Relaxed structures: P-3m1 ThCu2P2(0001) on P63/mmc MoSe2(0001)

3 cells of ThCu2P2(0001) on 4 of MoSe2(0001), with [01-10] along [11-20]; the film is strained by −4.4% and −4.4% in the plane and +3.4% along its normal. The learned potential PET-MAD placed the film on the substrate, for up to three pairs of terminations. DFT then relaxed up to 6 Å on each side of the interface, with the rest of the substrate held and the rest of the film rigid, and the same atoms of each slab alone.

The interface (24 Cu, 16 Mo, 24 P, 32 Se and 12 Th atoms), relaxed in r2SCAN+rVV10:
108
Lattice="6.6199 0 0 -3.31 5.733 0 0 0 64" pbc="T T F"
Se 1.66 0.955 6.939
Se 4.97 0.955 6.939
Se 0.005 3.822 6.939
Se 3.315 3.822 6.939
Mo 0.003 1.91 8.593
Mo 3.313 1.91 8.593
Mo -1.652 4.777 8.593
Mo 1.658 4.777 8.593
Se 1.657 0.954 10.242
Se 4.967 0.954 10.242
Se 0.002 3.821 10.242
Se 3.312 3.821 10.242
Se 0 1.911 13.527
Se 3.31 1.911 13.527
Se -1.655 4.777 13.527
Se 1.655 4.777 13.527
Mo 1.655 0.956 15.186
Mo 4.965 0.956 15.186
Mo 0 3.822 15.186
Mo 3.31 3.822 15.186
Se 0 1.911 16.846
Se 3.31 1.911 16.846
Se -1.655 4.777 16.846
Se 1.655 4.777 16.846
Se 1.655 0.956 20.09
Se 4.965 0.956 20.09
Se 0 3.822 20.09
Se 3.31 3.822 20.09
Mo 0 1.911 21.749
Mo 3.31 1.911 21.749
Mo -1.655 4.777 21.749
Mo 1.655 4.777 21.749
Se 1.655 0.956 23.409
Se 4.965 0.956 23.409
Se 0 3.822 23.409
Se 3.31 3.822 23.409
Se 0.014 1.939 26.601
Se 3.32 1.896 26.599
Se -1.679 4.787 26.6
Se 1.654 4.785 26.595
Mo 1.654 0.963 28.261
Mo 4.993 0.962 28.252
Mo 3.294 3.807 28.251
Mo -0.014 3.854 28.253
Se 3.337 1.872 29.91
Se 0.028 1.968 29.918
Se -1.712 4.784 29.917
Se 1.654 4.785 29.91
Cu 0.578 2.786 32.537
Cu -2.688 4.731 32.54
Cu 3.883 0.925 32.565
P 6.093 0.882 33.039
P 2.786 2.839 33.035
P -0.487 4.72 33.04
Th 1.694 0.904 34.846
Th -1.617 2.815 34.848
Th 1.695 4.724 34.872
P 3.897 0.908 36.688
P 0.587 2.81 36.688
P -2.714 4.726 36.688
Cu -0.515 0.901 37.324
Cu 2.795 2.817 37.324
Cu -0.51 4.726 37.324
Cu 3.899 0.899 39.058
Cu 0.589 2.81 39.058
Cu -2.721 4.721 39.058
P -0.515 0.898 39.704
P 2.795 2.809 39.704
P -0.515 4.721 39.704
Th 1.693 0.897 41.548
Th -1.617 2.808 41.548
Th 1.693 4.719 41.548
P 3.896 0.896 43.391
P 0.586 2.807 43.391
P -2.724 4.718 43.391
Cu -0.517 0.895 44.036
Cu 2.793 2.806 44.036
Cu -0.517 4.717 44.036
Cu 3.899 0.899 45.757
Cu 0.589 2.81 45.757
Cu -2.721 4.721 45.757
P -0.515 0.898 46.402
P 2.795 2.809 46.402
P -0.515 4.721 46.402
Th 1.693 0.897 48.246
Th -1.617 2.808 48.246
Th 1.693 4.719 48.246
P 3.896 0.896 50.09
P 0.586 2.807 50.09
P -2.724 4.718 50.09
Cu -0.517 0.895 50.734
Cu 2.793 2.806 50.734
Cu -0.517 4.717 50.734
Cu 3.899 0.899 52.455
Cu 0.589 2.81 52.455
Cu -2.721 4.721 52.455
P -0.516 0.899 53.113
P 2.794 2.81 53.113
P -0.516 4.721 53.113
Th 1.689 0.896 54.929
Th -1.621 2.807 54.929
Th 1.689 4.718 54.929
P 3.894 0.897 56.837
P 0.584 2.808 56.837
P 3.894 4.719 56.837
Cu 6.101 0.896 57.099
Cu 2.791 2.807 57.099
Cu -0.519 4.718 57.099

The strained slab of P-3m1 ThCu2P2(0001) alone (24 Cu, 24 P and 12 Th atoms), relaxed in r2SCAN+rVV10:
60
Lattice="6.6199 0 0 -3.31 5.733 0 0 0 38.4" pbc="T T F"
Cu 3.903 0.906 6.979
Cu 0.593 2.817 6.979
Cu -2.717 4.729 6.979
P -0.511 0.906 7.306
P 2.799 2.817 7.306
P -0.511 4.728 7.306
Th 1.696 0.906 9.17
Th -1.614 2.817 9.17
Th 1.696 4.728 9.17
P 3.902 0.905 10.995
P 0.592 2.816 10.995
P -2.718 4.727 10.995
Cu -0.511 0.905 11.634
Cu 2.799 2.816 11.634
Cu -0.511 4.727 11.634
Cu 3.903 0.903 13.368
Cu 0.593 2.814 13.368
Cu -2.717 4.725 13.368
P -0.511 0.903 14.013
P 2.799 2.814 14.013
P -0.511 4.725 14.013
Th 1.697 0.902 15.857
Th -1.613 2.813 15.857
Th 1.697 4.724 15.857
P 3.9 0.901 17.701
P 0.59 2.812 17.701
P -2.72 4.723 17.701
Cu -0.513 0.899 18.345
Cu 2.797 2.81 18.345
Cu -0.513 4.721 18.345
Cu 3.903 0.903 20.066
Cu 0.593 2.814 20.066
Cu -2.717 4.725 20.066
P -0.511 0.903 20.711
P 2.799 2.814 20.711
P -0.511 4.725 20.711
Th 1.697 0.902 22.555
Th -1.613 2.813 22.555
Th 1.697 4.724 22.555
P 3.9 0.901 24.399
P 0.59 2.812 24.399
P -2.72 4.723 24.399
Cu -0.513 0.899 25.043
Cu 2.797 2.81 25.043
Cu -0.513 4.721 25.043
Cu 3.903 0.903 26.764
Cu 0.593 2.814 26.764
Cu -2.717 4.725 26.764
P -0.512 0.903 27.422
P 2.798 2.814 27.422
P -0.512 4.725 27.422
Th 1.693 0.9 29.238
Th -1.617 2.811 29.238
Th 1.693 4.722 29.238
P 3.898 0.901 31.146
P 0.588 2.812 31.146
P -2.722 4.723 31.146
Cu -0.515 0.901 31.408
Cu 2.795 2.812 31.408
Cu -0.515 4.723 31.408
